Relaxed structures from a DFT study of S on N's site at the intrinsic stacking fault on (111) in GaN (F-43m)

They can include metastable forms and reference structures, such as a clean host or a free molecule. Learned potentials proposed many of the starting structures, and made any amorphous part.

A guest at one site (Ga96N95S, charge +1), relaxed in r2SCAN:
192
Lattice="9.543 -5.5097 0 0 11.0193 0 0 0 20.7713" pbc="T T T"
Ga 6.362 0 0.004
Ga 3.181 5.509 0.004
N 4.764 -2.75 1.945
N 7.95 -2.755 1.944
N 0 0 1.942
N 3.183 0.002 1.944
N 1.594 2.754 1.944
N 4.78 2.759 1.945
N 7.954 2.752 1.944
N 0 5.5 1.945
N 6.361 5.512 1.944
N 1.59 8.262 1.944
N 6.362 0 1.954
N 3.181 5.509 1.954
Ga 6.353 -3.668 2.574
Ga 1.593 -0.92 2.575
Ga 4.77 -0.916 2.592
Ga 7.952 -0.922 2.592
Ga 0.001 1.838 2.575
Ga 3.191 1.842 2.574
Ga 6.366 1.837 2.592
Ga 1.592 4.588 2.592
Ga 4.774 4.593 2.592
Ga 7.951 4.59 2.575
Ga 0.001 7.335 2.574
Ga 3.178 7.347 2.592
N 6.343 -3.662 4.522
N 1.592 -0.919 4.529
N 4.767 -0.915 4.546
N 7.952 -0.925 4.546
N 0.001 1.837 4.529
N 3.201 1.847 4.522
N 6.369 1.839 4.546
N 1.592 4.585 4.546
N 4.777 4.595 4.546
N 7.952 4.591 4.529
N 0.001 7.323 4.522
N 3.175 7.348 4.546
Ga 7.928 -4.577 5.126
Ga 1.616 0.932 5.126
Ga 0.001 9.153 5.126
Ga 3.179 -1.835 5.185
Ga 6.356 -1.834 5.182
Ga 4.778 0.922 5.182
Ga 7.954 0.911 5.182
Ga 0.001 3.669 5.185
Ga 3.188 3.676 5.182
Ga 6.366 3.674 5.185
Ga 1.59 6.42 5.182
Ga 4.766 6.432 5.182
N 7.924 -4.575 7.082
N 3.174 -1.833 7.146
N 6.356 -1.837 7.137
N 1.621 0.935 7.082
N 4.775 0.924 7.137
N 7.957 0.912 7.137
N 0.001 3.664 7.146
N 3.189 3.672 7.137
N 6.37 3.677 7.146
N 1.587 6.422 7.137
N 4.769 6.434 7.137
N 0.001 9.148 7.082
Ga 0.001 0 7.467
Ga 4.767 -2.752 7.788
Ga 7.945 -2.75 7.777
Ga 3.19 0.004 7.777
Ga 6.363 0 7.775
Ga 7.953 2.745 7.777
Ga 1.599 2.76 7.777
Ga 4.778 2.758 7.788
Ga 0.001 5.503 7.788
Ga 3.182 5.509 7.775
Ga 6.354 5.514 7.777
Ga 1.592 8.255 7.777
N 4.76 -2.748 9.742
N 7.923 -2.713 9.737
S 0.001 0 9.723
N 3.234 0.005 9.737
N 6.363 0 9.725
N 7.932 2.707 9.737
N 1.622 2.797 9.737
N 4.784 2.761 9.742
N 0.001 5.496 9.742
N 3.182 5.509 9.725
N 6.31 5.514 9.737
N 1.613 8.216 9.737
Ga 3.177 -1.834 10.4
Ga 6.329 -1.804 10.393
Ga 4.818 0.931 10.393
Ga 7.942 0.872 10.393
Ga 0.001 3.667 10.4
Ga 3.216 3.706 10.393
Ga 6.368 3.675 10.4
Ga 1.603 6.382 10.393
Ga 4.727 6.44 10.393
Ga 7.711 -4.452 10.493
Ga 1.833 1.057 10.493
Ga 0.001 8.903 10.493
N 3.177 -1.835 12.344
N 6.358 -1.833 12.34
N 4.778 0.92 12.34
N 7.952 0.912 12.34
N 0.001 3.668 12.344
N 3.186 3.676 12.34
N 6.367 3.675 12.344
N 1.592 6.421 12.34
N 4.766 6.43 12.34
N 7.926 -4.576 12.384
N 1.618 0.934 12.384
N 0.001 9.151 12.384
Ga 4.771 -2.755 12.996
Ga 7.948 -2.731 13.021
Ga 0.001 0 12.979
Ga 3.205 -0.008 13.021
Ga 6.363 0 13.002
Ga 7.935 2.738 13.021
Ga 1.596 2.778 13.021
Ga 4.773 2.755 12.996
Ga 0.001 5.508 12.996
Ga 3.182 5.509 13.002
Ga 6.34 5.501 13.021
Ga 1.609 8.248 13.021
N 4.773 -2.756 14.938
N 0 0 14.922
N 6.362 0 14.941
N 4.771 2.754 14.938
N 0 5.51 14.938
N 3.181 5.509 14.941
N 7.952 -2.749 14.952
N 3.187 -0.002 14.952
N 1.592 2.76 14.952
N 7.948 2.751 14.952
N 6.357 5.507 14.952
N 1.595 8.26 14.952
Ga 6.361 -3.672 15.596
Ga 1.59 -0.918 15.59
Ga 4.777 -0.922 15.598
Ga 7.954 -0.913 15.598
Ga 0 1.835 15.59
Ga 3.183 1.837 15.596
Ga 6.357 1.834 15.598
Ga 1.59 4.597 15.598
Ga 4.767 4.587 15.598
Ga 7.954 4.592 15.59
Ga 0 7.344 15.596
Ga 3.187 7.344 15.598
N 6.361 -3.673 17.537
N 1.589 -0.918 17.531
N 4.773 -0.919 17.538
N 7.953 -0.917 17.538
N 0 1.834 17.531
N 3.182 1.837 17.537
N 6.361 1.835 17.538
N 1.591 4.592 17.538
N 4.771 4.59 17.538
N 7.955 4.592 17.531
N 0 7.345 17.537
N 3.182 7.345 17.538
Ga 7.953 -4.592 18.18
Ga 3.18 -1.836 18.18
Ga 6.363 -1.837 18.185
Ga 1.591 0.918 18.18
Ga 4.772 0.918 18.185
Ga 7.953 0.918 18.185
Ga 0 3.671 18.18
Ga 3.181 3.673 18.185
Ga 6.364 3.673 18.18
Ga 1.591 6.428 18.185
Ga 4.772 6.427 18.185
Ga 0 9.182 18.18
N 7.953 -4.591 20.125
N 3.179 -1.835 20.124
N 6.361 -1.836 20.129
N 1.591 0.918 20.125
N 4.773 0.919 20.129
N 7.953 0.916 20.129
N 0 3.67 20.124
N 3.183 3.674 20.129
N 6.365 3.674 20.124
N 1.591 6.426 20.129
N 4.77 6.428 20.129
N 0 9.182 20.125
Ga 4.768 -2.753 20.769
Ga 7.952 -2.755 20.767
Ga 0 0 20.765
Ga 3.182 0 20.767
Ga 1.592 2.755 20.767
Ga 4.776 2.757 20.769
Ga 7.953 2.754 20.767
Ga 0 5.505 20.769
Ga 6.362 5.51 20.767
Ga 1.591 8.263 20.767

A guest at one site (Ga96N95S, charge +1), relaxed in r2SCAN:
192
Lattice="9.543 -5.5097 0 0 11.0193 0 0 0 20.7713" pbc="T T T"
Ga 4.773 -2.756 0.006
Ga 7.955 -2.756 0.012
Ga 0.001 0 0.009
Ga 3.181 0 0.009
Ga 6.363 0 0.006
Ga 1.591 2.755 0.009
Ga 4.77 2.754 0.012
Ga 7.952 2.754 0.006
Ga 0 5.51 0.006
Ga 3.182 5.51 0.006
Ga 6.362 5.509 0.006
Ga 1.591 8.267 0.012
N 4.771 -2.755 1.951
N 7.954 -2.755 1.956
N 0.001 0 1.954
N 3.181 0 1.954
N 6.362 0.001 1.951
N 1.591 2.755 1.954
N 4.771 2.754 1.956
N 7.954 2.755 1.951
N 0 5.509 1.951
N 3.182 5.509 1.951
N 6.363 5.511 1.951
N 1.591 8.265 1.956
Ga 6.361 -3.672 2.594
Ga 1.591 -0.918 2.596
Ga 4.773 -0.919 2.594
Ga 7.951 -0.917 2.594
Ga 0.001 1.836 2.596
Ga 3.181 1.836 2.596
Ga 6.364 1.837 2.594
Ga 1.591 4.592 2.594
Ga 4.774 4.592 2.594
Ga 7.952 4.591 2.594
Ga 0 7.344 2.594
Ga 3.182 7.344 2.594
N 6.358 -3.67 4.542
N 1.591 -0.919 4.547
N 4.772 -0.918 4.544
N 7.949 -0.916 4.542
N 0 1.837 4.547
N 3.182 1.837 4.547
N 6.367 1.839 4.542
N 1.591 4.591 4.544
N 4.777 4.594 4.542
N 7.953 4.592 4.544
N 0.001 7.341 4.542
N 3.181 7.341 4.542
Ga 7.947 -4.588 5.176
Ga 6.362 -1.836 5.187
Ga 9.538 -1.832 5.176
Ga 1.591 0.918 5.183
Ga 4.779 0.921 5.176
Ga 7.953 0.918 5.186
Ga 3.187 3.677 5.176
Ga 6.364 3.674 5.187
Ga 1.591 6.427 5.187
Ga 4.772 6.428 5.186
Ga 0 9.176 5.176
Ga 3.182 9.176 5.176
N 6.364 -1.837 7.141
N 9.533 -1.827 7.126
N 1.591 0.918 7.149
N 4.786 0.923 7.126
N 7.953 0.918 7.139
N 3.193 3.682 7.126
N 6.361 3.672 7.141
N 9.541 3.659 7.126
N 1.591 6.429 7.141
N 4.772 6.428 7.139
N 7.94 6.433 7.126
N 3.184 9.169 7.126
Ga 3.211 -0.017 7.73
Ga 1.591 2.789 7.73
Ga 9.514 5.493 7.73
Ga 4.777 -2.758 7.78
Ga 7.953 -2.755 7.781
Ga 6.368 -0.002 7.78
Ga 4.772 2.755 7.781
Ga 7.948 2.751 7.78
Ga 0 5.515 7.78
Ga 3.182 5.515 7.78
Ga 6.357 5.507 7.78
Ga 1.591 8.265 7.781
N 4.777 -2.756 9.733
N 7.961 -2.759 9.74
N 3.213 -0.018 9.684
N 6.366 -0.004 9.734
N 1.591 2.791 9.684
N 4.764 2.75 9.74
N 7.948 2.754 9.733
N 0.002 5.515 9.733
N 3.18 5.515 9.733
N 6.359 5.505 9.734
N 9.512 5.491 9.684
N 1.591 8.273 9.741
Ga 1.591 0.918 10.054
Ga 3.19 -1.842 10.373
Ga 6.367 -1.839 10.378
Ga 4.781 0.914 10.373
Ga 7.953 0.918 10.371
Ga 0 3.683 10.373
Ga 3.182 3.683 10.373
Ga 6.358 3.67 10.378
Ga 9.535 3.668 10.373
Ga 1.591 6.433 10.378
Ga 4.772 6.428 10.371
Ga 7.944 6.423 10.373
N 6.374 -1.844 12.331
N 9.523 -1.788 12.333
S 1.591 0.918 12.323
N 4.824 0.912 12.333
N 7.953 0.918 12.323
N 9.512 3.631 12.333
N 3.202 3.721 12.333
N 6.35 3.666 12.331
N 1.591 6.442 12.331
N 4.772 6.428 12.323
N 7.901 6.421 12.333
N 3.213 9.141 12.333
Ga 7.957 -2.757 12.986
Ga 6.408 -0.016 12.987
Ga 9.535 0.047 12.987
Ga 7.916 2.724 12.987
Ga 4.768 2.752 12.986
Ga 6.317 5.493 12.987
Ga 3.19 5.557 12.987
Ga 4.809 8.233 12.987
Ga 1.591 8.269 12.986
Ga 3.421 -0.139 13.09
Ga 1.591 3.032 13.09
Ga 9.304 5.371 13.09
N 4.782 -2.758 14.935
N 7.958 -2.758 14.93
N 6.37 -0.008 14.935
N 4.767 2.752 14.93
N 7.942 2.751 14.935
N 0.003 5.52 14.935
N 3.179 5.52 14.935
N 6.354 5.502 14.935
N 1.591 8.27 14.93
N 3.21 -0.017 14.984
N 1.591 2.787 14.984
N 9.515 5.493 14.984
Ga 9.536 -3.669 15.601
Ga 4.807 -0.939 15.632
Ga 7.963 -0.92 15.591
Ga 3.189 1.841 15.601
Ga 6.356 1.829 15.591
Ga 9.54 1.846 15.591
Ga 1.591 4.632 15.632
Ga 4.762 4.59 15.591
Ga 7.918 4.571 15.632
Ga 6.369 7.338 15.591
Ga 3.185 7.355 15.591
Ga 1.591 10.092 15.601
N 6.366 -3.676 17.532
N 1.591 -0.918 17.538
N 7.957 -0.92 17.532
N 0.001 1.836 17.538
N 3.181 1.836 17.538
N 6.359 1.834 17.532
N 4.768 4.589 17.532
N 0 7.351 17.532
N 3.182 7.351 17.532
N 4.782 -0.924 17.558
N 1.591 4.603 17.558
N 7.943 4.585 17.558
Ga 7.953 -4.592 18.193
Ga 3.182 -1.837 18.193
Ga 6.373 -1.843 18.196
Ga 1.591 0.918 18.19
Ga 4.772 0.918 18.193
Ga 7.953 0.918 18.183
Ga 0.001 3.674 18.193
Ga 3.181 3.674 18.193
Ga 6.352 3.667 18.196
Ga 1.591 6.44 18.196
Ga 4.772 6.428 18.183
Ga 0 9.183 18.193
N 7.953 -4.591 20.133
N 3.181 -1.836 20.133
N 6.366 -1.839 20.135
N 1.591 0.918 20.132
N 4.772 0.918 20.133
N 7.953 0.918 20.126
N 0.001 3.673 20.133
N 3.181 3.673 20.133
N 6.359 3.671 20.135
N 1.591 6.432 20.135
N 4.772 6.428 20.126
N 0.001 9.183 20.133

A guest at one site (Ga96N95S, charge +1), relaxed in r2SCAN:
192
Lattice="9.543 -5.5097 0 0 11.0193 0 0 0 20.7713" pbc="T T T"
N 4.767 -2.753 1.948
N 7.934 -2.744 1.926
N 0 0 1.935
N 3.182 0 1.935
N 6.358 0.004 1.948
N 9.542 -0.005 1.948
N 1.591 2.756 1.935
N 4.791 2.766 1.926
N 7.958 2.757 1.948
N 3.183 5.505 1.948
N 6.366 5.514 1.948
N 1.591 8.243 1.926
Ga 9.518 -3.658 2.532
Ga 3.207 1.852 2.532
Ga 1.591 10.072 2.532
Ga 6.357 -3.669 2.585
Ga 4.771 -0.918 2.586
Ga 7.947 -0.915 2.585
Ga 6.368 1.84 2.585
Ga 1.591 4.591 2.586
Ga 4.778 4.595 2.585
Ga 7.954 4.592 2.586
Ga 0.001 7.34 2.585
Ga 3.181 7.34 2.585
N 6.361 -3.67 4.541
N 9.513 -3.655 4.491
N 4.771 -0.918 4.545
N 7.949 -0.918 4.541
N 6.364 1.84 4.541
N 3.212 1.855 4.491
N 1.591 4.591 4.545
N 4.776 4.591 4.541
N 7.954 4.592 4.545
N 0.003 7.344 4.541
N 3.179 7.344 4.541
N 1.591 10.066 4.491
Ga 1.591 0.919 4.868
Ga 6.364 -1.837 5.19
Ga 9.541 -1.826 5.179
Ga 4.782 0.915 5.179
Ga 7.953 0.919 5.177
Ga 3.184 3.684 5.179
Ga 6.361 3.673 5.19
Ga 9.536 3.666 5.179
Ga 1.591 6.43 5.19
Ga 4.772 6.428 5.177
Ga 7.943 6.425 5.179
Ga 3.189 9.176 5.179
N 6.371 -1.841 7.145
N 9.517 -1.79 7.141
S 1.591 0.919 7.123
N 4.825 0.919 7.141
N 7.953 0.919 7.129
N 9.517 3.628 7.141
N 3.208 3.719 7.141
N 6.354 3.668 7.145
N 1.591 6.438 7.145
N 4.772 6.428 7.129
N 7.9 6.428 7.141
N 3.208 9.137 7.141
Ga 7.954 -2.755 7.81
Ga 6.407 -0.011 7.8
Ga 9.531 0.045 7.8
Ga 7.921 2.722 7.8
Ga 4.771 2.755 7.81
Ga 6.318 5.499 7.8
Ga 3.194 5.554 7.8
Ga 4.804 8.232 7.8
Ga 1.591 8.266 7.81
Ga 3.424 -0.139 7.893
Ga 1.591 3.034 7.893
Ga 9.302 5.37 7.893
N 4.776 -2.758 9.745
N 6.368 -0.001 9.745
N 7.949 2.752 9.745
N -0.001 5.515 9.745
N 3.183 5.515 9.745
N 6.357 5.508 9.745
N 7.956 -2.756 9.752
N 3.209 -0.016 9.786
N 1.591 2.787 9.786
N 4.769 2.754 9.752
N 9.516 5.494 9.786
N 1.591 8.268 9.752
Ga 6.362 -1.836 10.404
Ga 9.525 -1.821 10.428
Ga 1.591 0.919 10.382
Ga 4.794 0.927 10.428
Ga 7.953 0.919 10.408
Ga 9.54 3.65 10.428
Ga 3.2 3.688 10.428
Ga 6.363 3.674 10.404
Ga 1.591 6.427 10.404
Ga 4.772 6.428 10.408
Ga 7.931 6.437 10.428
Ga 3.185 9.16 10.428
N 6.361 -1.835 12.345
N 1.591 0.919 12.324
N 7.953 0.919 12.346
N 6.364 3.674 12.345
N 1.591 6.427 12.345
N 4.772 6.428 12.346
N 7.948 -4.588 12.357
N 9.538 -1.833 12.357
N 4.777 0.922 12.357
N 3.187 3.676 12.357
N 0 9.177 12.357
N 3.181 9.177 12.357
Ga 4.775 -2.757 13.001
Ga 7.948 -2.752 13.005
Ga 0.001 0.001 12.99
Ga 3.18 0.001 12.99
Ga 6.365 -0.001 13.001
Ga 1.591 2.754 12.99
Ga 4.777 2.758 13.005
Ga 7.95 2.753 13.001
Ga 0 5.513 13.001
Ga 3.182 5.513 13.001
Ga 6.359 5.508 13.001
Ga 1.591 8.259 13.005
N 4.772 -2.755 14.941
N 7.951 -2.754 14.943
N 0.002 0.001 14.932
N 3.179 0.001 14.932
N 6.363 0 14.941
N 1.591 2.753 14.932
N 4.773 2.756 14.943
N 7.952 2.754 14.941
N 0 5.511 14.941
N 3.181 5.511 14.941
N 6.361 5.51 14.941
N 1.591 8.263 14.943
Ga 6.361 -3.673 15.589
Ga 1.591 -0.918 15.583
Ga 4.77 -0.917 15.583
Ga 7.952 -0.917 15.589
Ga 0 1.837 15.583
Ga 3.181 1.837 15.583
Ga 6.363 1.836 15.589
Ga 1.591 4.59 15.583
Ga 4.772 4.593 15.589
Ga 7.954 4.593 15.583
Ga -0.001 7.346 15.589
Ga 3.182 7.346 15.589
N 6.36 -3.672 17.533
N 1.591 -0.918 17.528
N 4.769 -0.917 17.527
N 7.951 -0.917 17.533
N 0 1.837 17.528
N 3.181 1.837 17.528
N 6.364 1.837 17.533
N 1.591 4.589 17.527
N 4.773 4.593 17.533
N 7.955 4.593 17.527
N 0 7.345 17.533
N 3.181 7.345 17.533
Ga 7.952 -4.59 18.171
Ga 3.181 -1.837 18.171
Ga 6.358 -1.834 18.172
Ga 1.591 0.918 18.169
Ga 4.772 0.919 18.171
Ga 7.953 0.918 18.179
Ga -0.001 3.673 18.171
Ga 3.182 3.673 18.171
Ga 6.366 3.676 18.172
Ga 1.591 6.423 18.172
Ga 4.772 6.428 18.179
Ga 0.001 9.182 18.171
N 7.952 -4.589 20.119
N 6.354 -1.832 20.119
N 9.541 -1.837 20.119
N 1.591 0.918 20.118
N 4.773 0.921 20.119
N 7.953 0.918 20.128
N 3.184 3.673 20.119
N 6.37 3.678 20.119
N 1.591 6.419 20.119
N 4.772 6.428 20.128
N 0.002 9.181 20.119
N 3.18 9.181 20.119
Ga 7.944 -2.749 20.749
Ga 4.781 2.76 20.749
Ga 1.591 8.254 20.749
Ga 4.769 -2.754 20.765
Ga 3.183 -0.001 20.751
Ga 6.36 0.002 20.765
Ga 1.591 2.757 20.751
Ga 7.956 2.756 20.765
Ga -0.001 5.507 20.765
Ga 3.182 5.507 20.765
Ga 6.364 5.512 20.765
Ga 9.541 5.509 20.751

A guest at one site (Ga96N95S, charge +1), relaxed in r2SCAN:
192
Lattice="9.543 -5.5097 0 0 11.0193 0 0 0 20.7713" pbc="T T T"
Ga 4.783 -2.761 0.022
Ga 7.954 -2.755 0.019
Ga 0.001 0 0.016
Ga 3.182 -0.001 0.019
Ga 6.363 0 0.009
Ga 4.762 2.748 0.022
Ga 1.591 2.755 0.019
Ga 7.953 2.755 0.019
Ga 0.001 5.522 0.022
Ga 3.182 5.509 0.009
Ga 6.363 5.509 0.019
Ga 1.592 8.264 0.019
N 4.777 -2.758 1.961
N 7.954 -2.756 1.96
N 0.001 0 1.958
N 3.181 0 1.96
N 6.363 0 1.952
N 1.591 2.754 1.96
N 4.769 2.752 1.961
N 7.954 2.755 1.96
N 0.001 5.514 1.961
N 3.182 5.509 1.952
N 6.364 5.509 1.96
N 1.591 8.265 1.96
Ga 6.365 -3.675 2.61
Ga 1.591 -0.918 2.607
Ga 4.774 -0.919 2.603
Ga 7.953 -0.918 2.603
Ga 0.001 1.836 2.607
Ga 3.18 1.835 2.61
Ga 6.362 1.835 2.603
Ga 1.592 4.592 2.603
Ga 4.771 4.591 2.603
Ga 7.954 4.591 2.607
Ga 0.001 7.349 2.61
Ga 3.183 7.345 2.603
N 4.773 -0.918 4.548
N 7.953 -0.919 4.548
N 6.364 1.836 4.548
N 1.593 4.591 4.548
N 4.772 4.592 4.548
N 3.182 7.345 4.548
N 6.364 -3.674 4.554
N 1.591 -0.918 4.553
N 0.001 1.836 4.553
N 3.181 1.836 4.554
N 7.954 4.591 4.553
N 0.001 7.347 4.554
Ga 7.954 -4.592 5.196
Ga 3.184 -1.838 5.189
Ga 6.362 -1.836 5.192
Ga 1.591 0.918 5.196
Ga 4.774 0.918 5.192
Ga 7.953 0.917 5.192
Ga 0.001 3.675 5.189
Ga 3.183 3.674 5.192
Ga 6.361 3.672 5.189
Ga 1.592 6.426 5.192
Ga 4.771 6.428 5.192
Ga 0.001 9.183 5.196
N 7.953 -4.591 7.148
N 3.185 -1.838 7.137
N 6.361 -1.835 7.14
N 1.592 0.918 7.148
N 4.775 0.919 7.14
N 7.953 0.915 7.14
N 0.001 3.677 7.137
N 3.184 3.675 7.14
N 6.36 3.671 7.137
N 1.592 6.425 7.14
N 4.77 6.429 7.14
N 0.001 9.182 7.148
Ga 4.774 -2.756 7.784
Ga 7.953 -2.747 7.775
Ga 0.001 0 7.786
Ga 3.189 -0.004 7.775
Ga 6.363 0 7.785
Ga 1.592 2.763 7.775
Ga 4.771 2.754 7.784
Ga 7.947 2.751 7.775
Ga 0.001 5.511 7.784
Ga 3.182 5.51 7.785
Ga 6.356 5.506 7.775
Ga 1.598 8.26 7.775
N 4.773 -2.755 9.736
N 7.951 -2.74 9.723
N 3.195 -0.006 9.723
N 6.363 0 9.737
N 7.941 2.746 9.723
N 1.593 2.769 9.723
N 4.771 2.754 9.736
N 0.001 5.511 9.736
N 3.182 5.51 9.737
N 6.349 5.504 9.723
N 1.603 8.256 9.723
N 0 0 9.751
Ga 7.923 -4.574 10.326
Ga 1.621 0.936 10.326
Ga 0 9.148 10.326
Ga 3.184 -1.838 10.373
Ga 6.359 -1.833 10.375
Ga 4.776 0.919 10.375
Ga 7.952 0.914 10.375
Ga 0 3.676 10.373
Ga 3.185 3.677 10.375
Ga 6.36 3.672 10.373
Ga 1.592 6.424 10.375
Ga 4.767 6.429 10.375
N 7.919 -4.572 12.284
N 3.181 -1.836 12.33
N 6.361 -1.836 12.329
N 1.624 0.938 12.284
N 4.773 0.919 12.329
N 7.953 0.916 12.329
N 0 3.673 12.33
N 3.183 3.674 12.329
N 6.362 3.673 12.33
N 1.591 6.426 12.329
N 4.77 6.429 12.329
N 0 9.144 12.284
Ga 0 0 12.644
Ga 4.774 -2.756 12.971
Ga 7.952 -2.744 12.966
Ga 3.191 -0.005 12.966
Ga 6.362 0 12.965
Ga 7.944 2.748 12.966
Ga 1.592 2.766 12.966
Ga 4.769 2.753 12.971
Ga 0 5.513 12.971
Ga 3.181 5.51 12.965
Ga 6.352 5.505 12.966
Ga 1.6 8.258 12.966
N 4.781 -2.76 14.926
N 7.928 -2.708 14.928
S 0 0 14.912
N 3.234 -0.003 14.928
N 6.362 0 14.918
N 4.762 2.749 14.926
N 7.924 2.71 14.928
N 1.615 2.802 14.928
N 0 5.52 14.926
N 3.181 5.51 14.918
N 6.309 5.507 14.928
N 1.619 8.22 14.928
Ga 6.363 -3.674 15.587
Ga 4.816 -0.933 15.585
Ga 7.943 -0.873 15.584
Ga 3.181 1.836 15.587
Ga 6.327 1.805 15.585
Ga 1.601 4.637 15.585
Ga 4.727 4.577 15.585
Ga 0 7.347 15.587
Ga 3.216 7.315 15.585
Ga 1.83 -1.057 15.682
Ga 0 2.113 15.682
Ga 7.713 4.453 15.682
N 6.367 -3.676 17.529
N 4.78 -0.926 17.533
N 7.955 -0.908 17.533
N 3.178 1.834 17.53
N 6.353 1.833 17.533
N 1.589 4.601 17.533
N 4.764 4.584 17.533
N 3.192 7.343 17.533
N 0.001 7.351 17.53
N 1.62 -0.935 17.579
N 0.001 1.869 17.578
N 7.925 4.575 17.578
Ga 7.946 -4.588 18.196
Ga 3.216 -1.856 18.228
Ga 6.372 -1.838 18.189
Ga 1.598 0.922 18.197
Ga 4.767 0.91 18.189
Ga 7.95 0.927 18.189
Ga 0.001 3.712 18.228
Ga 3.172 3.672 18.189
Ga 6.329 3.653 18.228
Ga 1.595 6.436 18.189
Ga 4.778 6.42 18.189
Ga 0.001 9.174 18.197
N 7.954 -4.592 20.135
N 6.367 -1.839 20.131
N 1.591 0.918 20.135
N 4.769 0.915 20.131
N 7.953 0.922 20.131
N 3.178 3.671 20.131
N 1.592 6.432 20.131
N 4.776 6.425 20.131
N 0.001 9.183 20.135
N 3.192 -1.843 20.155
N 0.001 3.684 20.155
N 6.353 3.667 20.155
